Relaxed point defects in CsZn4Al5Te12 (P1)

Each is one defect in a periodic cell, named by the atoms that it adds and removes. Nearby atoms may have rearranged, and its site needn't be the most stable one. Unless it was free, the lattice is the bulk crystal's, which may come from another functional.

One interstitial Al atom (Al16Cs3Te36Zn12, charge +3), relaxed in r2SCAN+rVV10:
67
Lattice="6.6072 -3.8837 8.1341 5.6728 -5.1682 -8.137 9.3997 12.8667 -8.1386" pbc="T T T"
Al 14.088 4.304 -12.71
Zn 12.258 9.717 -10.752
Te 14.907 5.622 -10.546
Te 11.391 7.388 -9.897
Al 16.899 4.222 -9.614
Te 10.394 0.453 -9.406
Te 15.913 2.036 -8.665
Al 12.21 -1.082 -8.421
Al 9.356 7.911 -8.365
Cs 12.238 3.804 -8.137
Zn 8.458 0.683 -7.674
Te 8.543 5.548 -7.485
Te 17.966 5.399 -7.434
Te 7.369 -1.688 -7.054
Te 14.054 7.297 -6.972
Te 13.301 0.23 -6.339
Te 10.429 9.271 -6.288
Al 9.425 -2.894 -6.024
Te 9.468 2.096 -5.709
Al 6.557 6.03 -5.741
Al 15.963 5.988 -5.702
Te 18.971 2.037 -5.63
Te 5.604 3.666 -5.189
Te 15.002 3.656 -5.168
Al 15.171 -1.267 -5.089
Al 12.219 7.692 -5.088
Te 8.512 -5.231 -5.041
Al 5.706 -1.278 -5.028
Te 14.201 -3.636 -4.604
Al 11.4 0.806 -4.642
Te 4.65 -3.588 -4.5
Te 11.269 5.367 -4.546
Te 10.378 -1.668 -3.864
Zn 16.968 2.443 -3.932
Zn 7.539 2.484 -3.907
Te 7.438 7.265 -3.613
Te 16.86 7.285 -3.616
Zn 3.889 4.201 -3.294
Zn 13.29 4.253 -3.276
Zn 6.404 -4.935 -3.187
Te 16.16 0.041 -3.057
Te 6.773 0.033 -3.047
Te 13.301 8.993 -3.045
Al 9.388 -3.913 -2.928
Zn 12.612 -2.904 -2.767
Zn 9.519 5.89 -2.678
Te 2.688 1.904 -2.453
Te 12.129 1.925 -2.424
Te 11.317 -5.326 -1.847
Te 8.586 3.548 -1.772
Al 4.664 0.449 -1.55
Al 14.109 0.474 -1.506
Te 14.189 5.6 -1.233
Te 7.545 -3.541 -1.136
Te 3.588 -1.695 -0.522
Te 13.048 -1.731 -0.543
Al 9.362 -5.108 0.002
Cs 9.51 0.052 -0.021
Cs 15.955 8.88 0.03
Zn 12.26 5.835 0.53
Te 5.762 1.673 0.557
Zn 5.331 -3.087 0.795
Te 11.257 3.459 1.153
Te 10.487 -3.61 1.858
Te 6.794 -1.752 2.445
Al 8.497 -3.387 3.606
Zn 4.817 -1.651 4.136

One interstitial Al atom (Al16Cs3Te36Zn12, charge +2, atomic moments summing to 0.5 μB), relaxed in r2SCAN+rVV10:
67
Lattice="6.6072 -3.8837 8.1341 5.6728 -5.1682 -8.137 9.3997 12.8667 -8.1386" pbc="T T T"
Al 14.088 4.309 -12.708
Zn 12.277 9.733 -10.763
Te 14.903 5.638 -10.556
Te 11.387 7.403 -9.905
Al 16.895 4.24 -9.619
Te 10.411 0.441 -9.404
Te 15.92 2.047 -8.672
Al 12.227 -1.094 -8.412
Al 9.352 7.915 -8.367
Cs 12.239 3.816 -8.141
Cs 9.366 12.795 -8.104
Zn 8.477 0.701 -7.664
Te 8.542 5.552 -7.503
Te 17.948 5.416 -7.431
Te 7.393 -1.665 -7.022
Te 14.024 7.284 -6.948
Te 13.365 0.263 -6.396
Te 10.426 9.264 -6.287
Al 9.42 -2.884 -5.924
Al 6.56 6.027 -5.754
Te 9.503 2.123 -5.723
Al 15.953 5.998 -5.7
Te 18.97 2.038 -5.638
Te 5.604 3.672 -5.191
Te 15.003 3.663 -5.159
Te 8.457 -5.283 -5.11
Al 15.16 -1.266 -5.105
Al 12.212 7.693 -5.063
Al 5.698 -1.269 -5.029
Al 11.421 0.736 -4.686
Te 14.179 -3.624 -4.595
Te 4.658 -3.587 -4.508
Te 11.268 5.366 -4.523
Zn 16.967 2.441 -3.934
Zn 7.556 2.471 -3.941
Te 10.386 -1.601 -3.797
Te 7.442 7.26 -3.623
Te 16.863 7.291 -3.614
Zn 3.88 4.219 -3.302
Zn 13.289 4.235 -3.26
Zn 6.455 -4.917 -3.206
Te 16.163 0.039 -3.07
Te 6.761 0.042 -3.046
Te 13.297 9.005 -3.037
Al 9.377 -3.964 -2.932
Zn 12.534 -2.957 -2.75
Zn 9.511 5.871 -2.662
Te 12.144 1.913 -2.458
Te 2.694 1.914 -2.447
Te 11.342 -5.403 -1.801
Te 8.586 3.527 -1.788
Al 4.664 0.457 -1.53
Al 14.102 0.463 -1.522
Te 14.192 5.612 -1.234
Te 7.497 -3.541 -1.096
Te 3.615 -1.713 -0.523
Te 13.07 -1.743 -0.549
Al 9.349 -5.087 -0.008
Cs 9.505 0.024 -0.032
Zn 12.256 5.829 0.524
Te 5.737 1.687 0.591
Zn 5.41 -3.139 0.739
Te 11.257 3.45 1.142
Te 10.469 -3.603 1.867
Te 6.765 -1.752 2.459
Al 8.482 -3.365 3.612
Zn 4.77 -1.605 4.143

Te in place of one Cs atom (Al15Cs2Te37Zn12, charge +1), loosely relaxed in r2SCAN+rVV10:
66
Lattice="6.6072 -3.8837 8.1341 5.6728 -5.1682 -8.137 9.3997 12.8667 -8.1386" pbc="T T T"
Al 14.078 4.368 -12.741
Zn 12.098 9.666 -10.904
Te 14.898 5.676 -10.582
Te 11.334 7.378 -9.907
Al 16.878 4.266 -9.615
Te 10.371 0.438 -9.387
Te 15.874 2.068 -8.68
Al 12.2 -1.078 -8.389
Al 9.296 7.911 -8.371
Cs 12.222 3.79 -8.135
Zn 8.424 0.708 -7.647
Te 8.489 5.542 -7.504
Te 17.947 5.503 -7.49
Te 7.384 -1.681 -6.98
Te 13.984 7.252 -6.952
Te 13.255 0.256 -6.323
Te 10.417 9.241 -6.31
Al 9.409 -2.86 -5.799
Al 6.51 6.065 -5.765
Te 9.495 2.1 -5.712
Te 18.958 2.088 -5.681
Al 15.959 5.985 -5.745
Te 5.554 3.715 -5.197
Te 14.991 3.66 -5.157
Al 15.096 -1.268 -5.091
Al 5.62 -1.238 -5.063
Al 12.175 7.687 -5.054
Te 8.518 -5.239 -4.955
Te 14.092 -3.599 -4.561
Al 11.277 0.58 -4.589
Te 4.61 -3.572 -4.523
Te 11.247 5.342 -4.53
Zn 16.959 2.4 -3.971
Zn 7.532 2.525 -3.978
Te 10.266 -1.644 -3.659
Te 7.43 7.306 -3.654
Te 16.768 7.323 -3.621
Zn 3.824 4.283 -3.32
Zn 6.439 -4.838 -3.182
Zn 13.266 4.212 -3.246
Te 16.124 0.03 -3.061
Te 6.716 0.114 -3.106
Te 13.267 8.961 -3.028
Zn 12.305 -3.09 -2.728
Zn 9.488 5.901 -2.684
Te 2.667 1.933 -2.503
Te 12.102 1.89 -2.458
Te 11.317 -5.427 -1.856
Te 8.541 3.56 -1.796
Al 14.045 0.427 -1.516
Al 4.676 0.587 -1.549
Te 7.525 -3.404 -1.262
Te 14.169 5.625 -1.247
Te 3.802 -1.794 -0.671
Te 13.032 -1.788 -0.575
Al 9.313 -5.011 -0.243
Cs 9.462 0.03 -0.026
Te 1.942 -0.052 0.529
Zn 12.232 5.863 0.504
Te 5.709 1.712 0.635
Zn 5.759 -3.365 0.68
Te 11.201 3.489 1.146
Te 10.412 -3.616 1.78
Te 6.733 -1.777 2.459
Al 8.48 -3.383 3.563
Zn 4.84 -1.66 4.25

Te in place of one Cs atom (Al15Cs2Te37Zn12, charge -1), loosely relaxed in r2SCAN+rVV10:
66
Lattice="6.6072 -3.8837 8.1341 5.6728 -5.1682 -8.137 9.3997 12.8667 -8.1386" pbc="T T T"
Al 14.144 4.406 -12.715
Zn 12.24 9.746 -10.974
Te 14.945 5.722 -10.57
Te 11.378 7.445 -9.94
Al 16.924 4.274 -9.655
Te 10.397 0.466 -9.387
Te 15.905 2.081 -8.678
Al 12.162 -1.11 -8.369
Al 9.379 7.995 -8.363
Cs 12.254 3.829 -8.132
Zn 8.459 0.641 -7.598
Te 17.986 5.504 -7.539
Te 8.54 5.603 -7.515
Te 7.43 -1.705 -6.967
Te 13.968 7.265 -6.951
Te 13.245 0.247 -6.316
Te 10.49 9.236 -6.252
Al 16.006 6.009 -5.816
Al 6.568 6.095 -5.762
Al 9.329 -3.017 -5.723
Te 9.523 2.072 -5.667
Te 18.99 2.082 -5.681
Te 15.013 3.677 -5.169
Te 5.615 3.752 -5.216
Te 8.476 -5.368 -5.053
Al 5.633 -1.266 -5.092
Al 15.103 -1.255 -5.08
Al 12.233 7.689 -4.982
Te 4.691 -3.624 -4.598
Al 11.271 0.502 -4.554
Te 14.109 -3.574 -4.535
Te 11.28 5.338 -4.489
Zn 16.992 2.447 -3.976
Zn 7.53 2.49 -3.959
Zn 10.388 -6.559 -3.79
Te 16.786 7.288 -3.682
Te 10.267 -1.726 -3.632
Te 7.482 7.329 -3.645
Zn 6.645 -4.806 -3.268
Zn 3.867 4.267 -3.34
Zn 13.291 4.167 -3.231
Te 6.664 0.103 -3.086
Te 16.142 0.065 -3.067
Te 13.344 9.03 -3.012
Zn 12.318 -3.148 -2.653
Zn 9.507 5.874 -2.651
Te 2.671 2.05 -2.509
Te 12.116 1.84 -2.44
Te 8.528 3.542 -1.765
Te 11.414 -5.452 -1.673
Al 4.588 0.601 -1.557
Al 14.083 0.421 -1.483
Te 14.174 5.615 -1.262
Te 7.467 -3.386 -1.194
Te 3.582 -1.69 -0.687
Te 13.088 -1.788 -0.535
Al 9.316 -4.955 -0.218
Te 1.098 -0.55 -0.235
Cs 9.416 -0.024 0.014
Zn 12.262 5.864 0.503
Te 5.647 1.694 0.64
Zn 5.638 -3.276 0.714
Te 11.223 3.491 1.164
Te 10.385 -3.604 1.846
Te 6.657 -1.74 2.524
Al 8.42 -3.329 3.614

Te in place of one Cs atom (Al15Cs2Te37Zn12, charge -3), relaxed in r2SCAN+rVV10:
66
Lattice="6.6072 -3.8837 8.1341 5.6728 -5.1682 -8.137 9.3997 12.8667 -8.1386" pbc="T T T"
Al 14.158 4.426 -12.748
Zn 12.356 9.768 -10.764
Te 15.075 5.673 -10.586
Te 11.362 7.404 -9.923
Al 17.087 4.245 -9.638
Te 10.392 0.44 -9.373
Te 15.934 2.077 -8.708
Te 21.219 4.065 -8.487
Al 12.18 -1.128 -8.378
Al 9.299 7.978 -8.438
Cs 12.321 3.924 -8.138
Zn 8.433 0.61 -7.586
Te 8.485 5.593 -7.545
Te 18.06 5.431 -7.425
Te 7.439 -1.762 -6.98
Te 13.97 7.37 -6.9
Te 10.338 9.348 -6.439
Te 13.271 0.236 -6.335
Al 16.003 6.089 -5.836
Al 9.368 -3.043 -5.747
Te 9.512 2.118 -5.717
Al 6.557 6.082 -5.746
Te 18.95 2.084 -5.635
Te 5.601 3.735 -5.179
Te 15.009 3.723 -5.196
Te 8.499 -5.397 -5.12
Al 5.676 -1.343 -5.059
Al 15.106 -1.29 -5.064
Al 12.178 7.975 -4.945
Al 11.259 0.534 -4.614
Te 11.269 5.472 -4.596
Te 4.726 -3.663 -4.463
Te 14.134 -3.61 -4.504
Zn 7.536 2.453 -3.963
Zn 16.953 2.465 -3.976
Te 10.267 -1.682 -3.692
Te 7.481 7.347 -3.653
Te 16.866 7.219 -3.608
Zn 3.836 4.156 -3.265
Zn 13.222 4.22 -3.333
Zn 6.747 -4.825 -3.248
Te 6.722 0.057 -3.073
Te 16.106 0.071 -3.061
Te 13.589 8.995 -2.859
Zn 12.241 -3.155 -2.686
Zn 9.548 5.897 -2.708
Te 12.082 1.859 -2.497
Te 2.709 1.892 -2.412
Te 8.539 3.561 -1.796
Te 11.539 -5.473 -1.735
Al 4.642 0.419 -1.495
Al 14.026 0.415 -1.505
Te 14.115 5.6 -1.335
Te 7.689 -3.507 -1.18
Te 13.073 -1.801 -0.559
Te 3.693 -1.766 -0.484
Al 9.483 -5.101 -0.181
Cs 9.43 -0.083 0.031
Zn 5.688 -3.214 0.521
Zn 12.286 5.886 0.503
Te 5.708 1.674 0.637
Te 11.231 3.495 1.173
Te 10.453 -3.672 1.899
Te 6.746 -1.823 2.508
Al 8.448 -3.41 3.66
Zn 4.765 -1.448 4.309

Te in place of one Cs atom (Al15Cs2Te37Zn12, charge -2, atomic moments summing to 0.5 μB), relaxed in r2SCAN+rVV10:
66
Lattice="6.6072 -3.8837 8.1341 5.6728 -5.1682 -8.137 9.3997 12.8667 -8.1386" pbc="T T T"
Al 14.155 4.423 -12.749
Zn 12.306 9.823 -10.791
Te 14.964 5.723 -10.594
Te 11.374 7.441 -9.926
Al 16.949 4.276 -9.674
Te 10.397 0.459 -9.37
Te 15.904 2.079 -8.703
Al 12.171 -1.114 -8.364
Al 9.361 8.005 -8.386
Cs 12.274 3.865 -8.131
Zn 8.459 0.625 -7.567
Te 18.014 5.468 -7.537
Te 8.533 5.6 -7.532
Te 7.421 -1.718 -6.985
Te 14.053 7.318 -6.957
Te 13.258 0.251 -6.315
Te 10.474 9.309 -6.324
Al 16.058 6.048 -5.778
Al 6.571 6.091 -5.771
Al 9.325 -3.02 -5.738
Te 9.533 2.09 -5.661
Te 18.979 2.089 -5.69
Te 15.028 3.696 -5.188
Te 5.62 3.752 -5.203
Te 8.449 -5.374 -5.126
Al 5.656 -1.289 -5.067
Al 15.101 -1.272 -5.067
Al 12.236 7.734 -5.065
Al 11.271 0.494 -4.568
Te 4.665 -3.606 -4.511
Te 14.134 -3.598 -4.511
Te 11.287 5.368 -4.534
Zn 16.998 2.464 -3.98
Zn 7.517 2.455 -3.947
Te 7.474 7.347 -3.662
Te 10.286 -1.733 -3.648
Te 16.802 7.286 -3.589
Zn 6.678 -4.792 -3.283
Zn 3.868 4.201 -3.298
Zn 13.282 4.165 -3.267
Te 6.673 0.081 -3.051
Te 16.132 0.075 -3.068
Te 13.342 9.034 -3.069
Zn 9.509 5.893 -2.694
Zn 12.314 -3.18 -2.649
Te 12.111 1.831 -2.461
Te 2.701 1.974 -2.447
Te 8.527 3.558 -1.785
Te 11.483 -5.508 -1.719
Al 14.069 0.409 -1.488
Al 4.584 0.463 -1.482
Te 14.149 5.604 -1.299
Te 7.599 -3.446 -1.215
Te 13.091 -1.805 -0.534
Te 3.614 -1.729 -0.486
Al 9.406 -5.018 -0.233
Te 0.37 -0.27 -0.152
Cs 9.415 -0.054 0.017
Zn 5.636 -3.154 0.528
Zn 12.266 5.87 0.491
Te 5.664 1.701 0.651
Te 11.217 3.49 1.169
Te 10.406 -3.651 1.866
Te 6.697 -1.783 2.507
Al 8.424 -3.358 3.648
Zn 4.721 -1.383 4.276

Te in place of one Zn atom (Al15Cs3Te37Zn11, charge +2), relaxed in r2SCAN+rVV10:
66
Lattice="6.6072 -3.8837 8.1341 5.6728 -5.1682 -8.137 9.3997 12.8667 -8.1386" pbc="T T T"
Al 14.057 4.244 -12.764
Zn 12.198 9.749 -10.651
Te 14.775 5.384 -10.483
Te 11.38 7.382 -9.911
Al 16.931 4.167 -9.619
Te 10.41 0.445 -9.382
Te 15.924 2.006 -8.638
Al 12.232 -1.076 -8.381
Al 9.325 7.884 -8.379
Cs 12.181 3.746 -8.054
Zn 8.471 0.716 -7.644
Te 8.52 5.526 -7.5
Te 17.939 5.545 -7.513
Te 7.439 -1.683 -7.01
Te 14.043 7.293 -6.981
Te 13.287 0.233 -6.297
Te 10.406 9.246 -6.323
Al 9.449 -2.879 -5.829
Al 6.537 6 -5.755
Te 9.516 2.06 -5.661
Te 18.999 2.062 -5.656
Al 15.96 5.999 -5.736
Te 8.49 -5.347 -5.427
Te 5.591 3.659 -5.156
Te 15.026 3.662 -5.181
Al 15.136 -1.279 -5.065
Al 5.747 -1.117 -5.093
Al 12.219 7.701 -5.096
Al 11.298 0.519 -4.571
Te 14.15 -3.616 -4.537
Te 4.585 -3.448 -4.535
Te 11.267 5.378 -4.533
Zn 16.971 2.413 -3.96
Zn 7.573 2.5 -3.924
Te 10.294 -1.733 -3.654
Te 16.891 7.304 -3.653
Te 7.421 7.225 -3.623
Zn 3.858 4.242 -3.282
Zn 13.269 4.185 -3.293
Te 6.713 -4.779 -3.183
Te 13.279 9.077 -3.115
Te 16.171 0.039 -3.049
Te 6.754 0.079 -3.029
Zn 12.389 -3.102 -2.697
Zn 9.515 5.872 -2.661
Te 12.128 1.871 -2.462
Te 2.702 1.912 -2.433
Te 11.369 -5.442 -1.831
Te 8.59 3.544 -1.761
Al 14.082 0.425 -1.517
Al 4.67 0.495 -1.497
Te 14.185 5.587 -1.275
Te 7.707 -3.145 -0.988
Te 13.071 -1.779 -0.555
Te 3.686 -1.712 -0.465
Al 9.424 -4.974 -0.195
Cs 15.939 8.961 -0.097
Cs 9.555 0.14 0.033
Zn 12.287 5.81 0.524
Te 5.75 1.71 0.623
Zn 5.591 -3.192 0.655
Te 11.249 3.467 1.174
Te 10.46 -3.562 1.822
Te 6.736 -1.741 2.491
Al 8.496 -3.321 3.599
Zn 4.707 -1.412 4.182

Te in place of one Zn atom (Al15Cs3Te37Zn11, charge +1, atomic moments summing to 0.6 μB), relaxed in r2SCAN+rVV10:
66
Lattice="6.6072 -3.8837 8.1341 5.6728 -5.1682 -8.137 9.3997 12.8667 -8.1386" pbc="T T T"
Al 14.078 4.285 -12.684
Zn 12.22 9.737 -10.724
Te 14.795 5.529 -10.508
Te 11.373 7.388 -9.909
Al 16.84 4.211 -9.643
Te 10.407 0.44 -9.377
Te 15.918 2.004 -8.648
Al 12.235 -1.089 -8.395
Al 9.329 7.882 -8.366
Cs 12.224 3.758 -8.089
Zn 8.461 0.674 -7.633
Te 8.525 5.509 -7.506
Te 17.909 5.538 -7.522
Te 7.434 -1.709 -6.98
Te 14.038 7.314 -6.972
Te 13.283 0.224 -6.304
Te 10.39 9.241 -6.302
Al 9.457 -2.937 -5.84
Al 6.546 5.991 -5.756
Te 9.517 2.048 -5.67
Te 18.988 2.032 -5.661
Al 15.958 6.018 -5.736
Te 8.545 -5.392 -5.442
Te 5.589 3.656 -5.159
Te 15.031 3.67 -5.177
Al 15.132 -1.289 -5.067
Al 5.686 -1.177 -5.081
Al 12.221 7.711 -5.086
Te 4.492 -3.482 -4.652
Al 11.292 0.497 -4.577
Te 14.147 -3.621 -4.519
Te 11.273 5.374 -4.542
Zn 16.983 2.422 -3.962
Zn 7.556 2.459 -3.932
Te 10.294 -1.753 -3.667
Te 7.429 7.221 -3.641
Te 16.869 7.314 -3.643
Te 6.881 -4.385 -3.316
Zn 3.858 4.223 -3.272
Zn 13.271 4.184 -3.297
Te 16.171 0.039 -3.06
Te 13.244 9.057 -3.072
Te 6.751 0.04 -3.041
Zn 12.366 -3.13 -2.681
Zn 9.517 5.872 -2.67
Te 12.134 1.856 -2.474
Te 2.704 1.903 -2.417
Te 11.359 -5.458 -1.79
Te 8.589 3.537 -1.784
Al 14.086 0.409 -1.521
Al 4.677 0.469 -1.505
Te 14.179 5.571 -1.266
Te 7.775 -3.091 -0.848
Te 13.078 -1.792 -0.553
Te 3.696 -1.755 -0.526
Al 9.414 -4.972 -0.15
Cs 15.941 8.953 -0.074
Cs 9.558 0.143 0.044
Zn 12.267 5.811 0.516
Te 5.767 1.703 0.603
Zn 5.607 -3.17 0.67
Te 11.248 3.455 1.177
Te 10.473 -3.546 1.841
Te 6.712 -1.736 2.549
Al 8.497 -3.321 3.603
Zn 4.691 -1.444 4.233

Te in place of one Al atom (Al14Cs3Te37Zn12, charge +3), relaxed in r2SCAN+rVV10:
66
Lattice="6.6072 -3.8837 8.1341 5.6728 -5.1682 -8.137 9.3997 12.8667 -8.1386" pbc="T T T"
Al 14.118 4.38 -12.739
Zn 12.35 9.724 -10.855
Te 14.947 5.724 -10.607
Te 11.411 7.409 -9.941
Al 16.893 4.281 -9.65
Te 10.404 0.549 -9.39
Te 15.916 2.021 -8.714
Al 12.161 -1.055 -8.402
Al 9.379 7.868 -8.398
Cs 12.289 3.949 -8.225
Cs 9.428 12.784 -8.12
Zn 8.471 0.678 -7.648
Te 8.489 5.503 -7.507
Te 17.945 5.522 -7.514
Te 14.099 7.375 -7.02
Te 7.521 -1.663 -6.873
Te 13.433 0.458 -6.506
Te 10.413 9.249 -6.356
Te 18.965 2.066 -5.696
Te 9.443 2.232 -5.685
Al 6.531 6.071 -5.737
Al 16.008 6.087 -5.746
Al 9.312 -3.106 -5.636
Te 8.469 -5.508 -5.255
Te 15.049 3.728 -5.234
Te 5.511 3.752 -5.166
Al 15.104 -1.231 -5.117
Al 12.256 7.758 -5.121
Al 5.68 -1.244 -5.026
Te 4.738 -3.604 -4.557
Te 11.239 0.398 -4.568
Te 11.274 5.41 -4.6
Te 14.015 -3.498 -4.491
Zn 16.992 2.501 -3.981
Zn 7.391 2.52 -3.868
Te 7.451 7.327 -3.647
Te 16.909 7.302 -3.618
Zn 6.7 -4.941 -3.436
Zn 13.318 4.307 -3.387
Zn 3.771 4.304 -3.252
Te 9.867 -2.156 -3.134
Te 16.127 0.1 -3.123
Te 13.297 8.995 -3.057
Te 6.724 0.113 -3.018
Zn 9.5 5.892 -2.732
Zn 12.321 -3.309 -2.497
Te 2.731 1.944 -2.455
Te 12.127 1.962 -2.381
Te 8.538 3.578 -1.776
Te 11.545 -5.7 -1.741
Te 7.891 -3.454 -1.512
Al 14.1 0.366 -1.514
Al 4.673 0.544 -1.436
Te 14.167 5.524 -1.258
Te 3.682 -1.72 -0.62
Te 13.046 -1.781 -0.5
Al 9.551 -5.076 -0.235
Cs 9.379 0.076 0.128
Zn 12.253 5.836 0.507
Zn 5.427 -3.005 0.765
Te 5.692 1.788 0.75
Te 11.226 3.465 1.129
Te 10.488 -3.622 1.808
Te 6.805 -1.735 2.486
Al 8.536 -3.357 3.586
Zn 4.746 -1.487 4.216

Te in place of one Al atom (Al14Cs3Te37Zn12, charge +1), relaxed in r2SCAN+rVV10:
66
Lattice="6.6072 -3.8837 8.1341 5.6728 -5.1682 -8.137 9.3997 12.8667 -8.1386" pbc="T T T"
Al 14.117 4.359 -12.709
Zn 12.303 9.739 -10.803
Te 14.939 5.734 -10.603
Te 11.381 7.41 -9.916
Al 16.85 4.198 -9.711
Te 10.418 0.459 -9.359
Te 15.879 2.022 -8.701
Al 12.205 -1.111 -8.366
Al 9.34 7.902 -8.375
Cs 12.251 3.829 -8.124
Cs 9.412 12.802 -8.101
Zn 8.481 0.669 -7.602
Te 17.893 5.201 -7.474
Te 8.527 5.541 -7.49
Te 14.066 7.307 -6.999
Te 7.448 -1.687 -6.923
Te 13.277 0.239 -6.308
Te 10.423 9.252 -6.317
Al 15.957 5.978 -5.75
Al 9.402 -2.967 -5.731
Te 18.944 2.031 -5.655
Al 6.566 6.091 -5.737
Te 9.522 2.061 -5.645
Te 8.461 -5.326 -5.175
Te 14.991 3.653 -5.156
Al 15.124 -1.265 -5.072
Te 5.631 3.746 -5.122
Al 12.262 7.723 -5.093
Al 5.703 -1.24 -4.997
Te 4.648 -3.568 -4.577
Te 14.157 -3.616 -4.553
Al 11.31 0.522 -4.555
Te 11.28 5.391 -4.554
Zn 16.956 2.435 -3.929
Zn 7.57 2.468 -3.908
Te 16.903 7.297 -3.688
Te 10.318 -1.717 -3.623
Te 7.458 7.317 -3.609
Zn 6.621 -4.846 -3.386
Zn 13.255 4.205 -3.266
Zn 3.859 4.267 -3.261
Te 13.304 9.056 -3.08
Te 16.152 0.042 -3.047
Te 6.709 0.077 -2.971
Zn 12.41 -3.085 -2.704
Zn 9.499 5.856 -2.698
Te 12.129 1.876 -2.444
Te 2.654 1.966 -2.403
Te 11.549 -5.532 -1.882
Te 8.576 3.54 -1.751
Al 14.077 0.424 -1.495
Al 4.603 0.479 -1.452
Te 7.433 -3.227 -1.441
Te 14.178 5.599 -1.252
Te 3.622 -1.754 -0.54
Te 13.094 -1.797 -0.536
Te 9.311 -4.93 -0.187
Cs 9.487 0.041 0.006
Zn 5.612 -3.166 0.514
Zn 12.236 5.829 0.5
Te 5.693 1.699 0.66
Te 11.229 3.466 1.168
Te 10.677 -3.294 2.093
Te 6.755 -1.793 2.425
Al 8.511 -3.312 3.609
Zn 4.729 -1.455 4.117

Te in place of one Al atom (Al14Cs3Te37Zn12, charge +2, atomic moments summing to 0.6 μB), relaxed in r2SCAN+rVV10:
66
Lattice="6.6072 -3.8837 8.1341 5.6728 -5.1682 -8.137 9.3997 12.8667 -8.1386" pbc="T T T"
Al 14.137 4.373 -12.713
Zn 12.336 9.749 -10.807
Te 14.952 5.72 -10.59
Te 11.415 7.403 -9.922
Al 16.913 4.296 -9.639
Te 10.406 0.508 -9.392
Te 15.952 2.031 -8.713
Al 12.185 -1.1 -8.433
Al 9.403 7.88 -8.362
Cs 12.311 3.923 -8.192
Cs 9.424 12.835 -8.121
Zn 8.441 0.658 -7.678
Te 8.533 5.502 -7.477
Te 17.965 5.499 -7.488
Te 14.088 7.351 -6.993
Te 7.462 -1.674 -6.927
Te 13.517 0.366 -6.593
Te 10.44 9.254 -6.319
Al 9.339 -3.042 -5.722
Te 18.987 2.065 -5.666
Te 9.409 2.201 -5.713
Al 6.556 6.051 -5.728
Al 15.996 6.055 -5.746
Te 8.444 -5.402 -5.185
Te 5.509 3.74 -5.184
Te 15.037 3.697 -5.197
Al 15.121 -1.258 -5.134
Al 12.29 7.749 -5.094
Al 5.648 -1.264 -5.044
Te 11.299 5.402 -4.562
Te 4.712 -3.614 -4.522
Te 14.055 -3.542 -4.535
Te 11.282 0.435 -4.548
Zn 16.994 2.483 -3.959
Zn 7.387 2.485 -3.905
Te 7.461 7.315 -3.632
Te 16.898 7.291 -3.622
Te 10 -1.947 -3.369
Zn 6.692 -4.864 -3.31
Zn 3.775 4.275 -3.261
Zn 13.315 4.261 -3.321
Te 16.118 0.087 -3.115
Te 6.691 0.089 -3.04
Te 13.313 9.029 -3.045
Zn 9.511 5.881 -2.716
Zn 12.309 -3.187 -2.61
Te 2.692 1.928 -2.455
Te 12.111 1.996 -2.243
Te 11.436 -5.543 -1.773
Te 8.551 3.546 -1.825
Al 14.101 0.394 -1.488
Al 4.628 0.493 -1.467
Te 7.655 -3.462 -1.292
Te 14.207 5.549 -1.238
Te 3.678 -1.745 -0.552
Te 13.039 -1.773 -0.526
Al 9.426 -5.025 -0.216
Cs 9.353 0.008 0.104
Zn 5.667 -3.113 0.511
Zn 12.285 5.853 0.517
Te 5.694 1.743 0.686
Te 11.272 3.469 1.134
Te 10.46 -3.62 1.822
Te 6.738 -1.77 2.472
Al 8.487 -3.348 3.576
Zn 4.732 -1.451 4.194

Cs in place of one Te atom (Al15Cs4Te35Zn12, charge +1), relaxed in r2SCAN+rVV10:
66
Lattice="6.6072 -3.8837 8.1341 5.6728 -5.1682 -8.137 9.3997 12.8667 -8.1386" pbc="T T T"
Al 14.112 4.36 -12.646
Zn 12.278 9.787 -10.801
Te 14.966 5.719 -10.544
Te 11.411 7.433 -9.911
Al 16.833 4.17 -9.517
Te 10.437 0.414 -9.437
Te 15.84 1.963 -8.629
Al 12.206 -1.163 -8.407
Al 9.39 7.938 -8.362
Cs 12.294 3.878 -8.113
Cs 9.411 12.687 -8.01
Zn 8.542 0.637 -7.655
Te 8.591 5.563 -7.502
Te 17.791 5.384 -7.339
Te 7.516 -1.742 -6.962
Te 13.994 7.366 -6.878
Te 13.262 0.216 -6.345
Te 10.416 9.255 -6.252
Al 9.455 -3.062 -5.76
Al 6.588 6.047 -5.778
Te 9.531 2.094 -5.72
Te 18.958 2.031 -5.622
Al 15.856 6.005 -5.629
Te 5.626 3.678 -5.287
Al 5.596 -1.314 -5.172
Al 15.237 -1.195 -5.182
Te 8.474 -5.354 -5.083
Te 14.938 3.641 -5.111
Al 12.255 7.786 -4.959
Te 4.6 -3.616 -4.571
Al 11.291 0.558 -4.601
Te 11.272 5.431 -4.482
Zn 7.521 2.425 -3.986
Zn 16.962 2.494 -3.928
Te 10.319 -1.715 -3.654
Te 7.441 7.275 -3.633
Te 16.883 7.359 -3.646
Zn 6.584 -4.708 -3.283
Zn 3.95 4.181 -3.35
Te 6.721 -0.003 -3.185
Zn 13.229 4.192 -3.227
Zn 12.817 -2.224 -3.098
Te 16.184 0.064 -3.083
Te 13.289 9.131 -2.915
Zn 9.191 -6.253 -2.736
Te 2.904 1.778 -2.697
Zn 9.471 5.832 -2.651
Te 12.099 1.847 -2.441
Cs 12.308 -5.351 -2.028
Te 8.549 3.468 -1.81
Al 4.726 0.355 -1.522
Al 14.137 0.507 -1.512
Te 14.207 5.604 -1.255
Te 7.379 -3.355 -1.187
Te 13.148 -1.755 -0.592
Al 8.969 -5.253 -0.457
Te 3.588 -1.732 -0.516
Cs 9.399 -0.135 -0.033
Zn 12.279 5.86 0.505
Te 5.733 1.642 0.61
Zn 5.559 -3.077 0.686
Te 11.302 3.462 1.076
Te 10.43 -3.844 1.466
Te 6.725 -1.743 2.573
Al 8.516 -3.397 3.309
Te 8.604 1.597 3.452
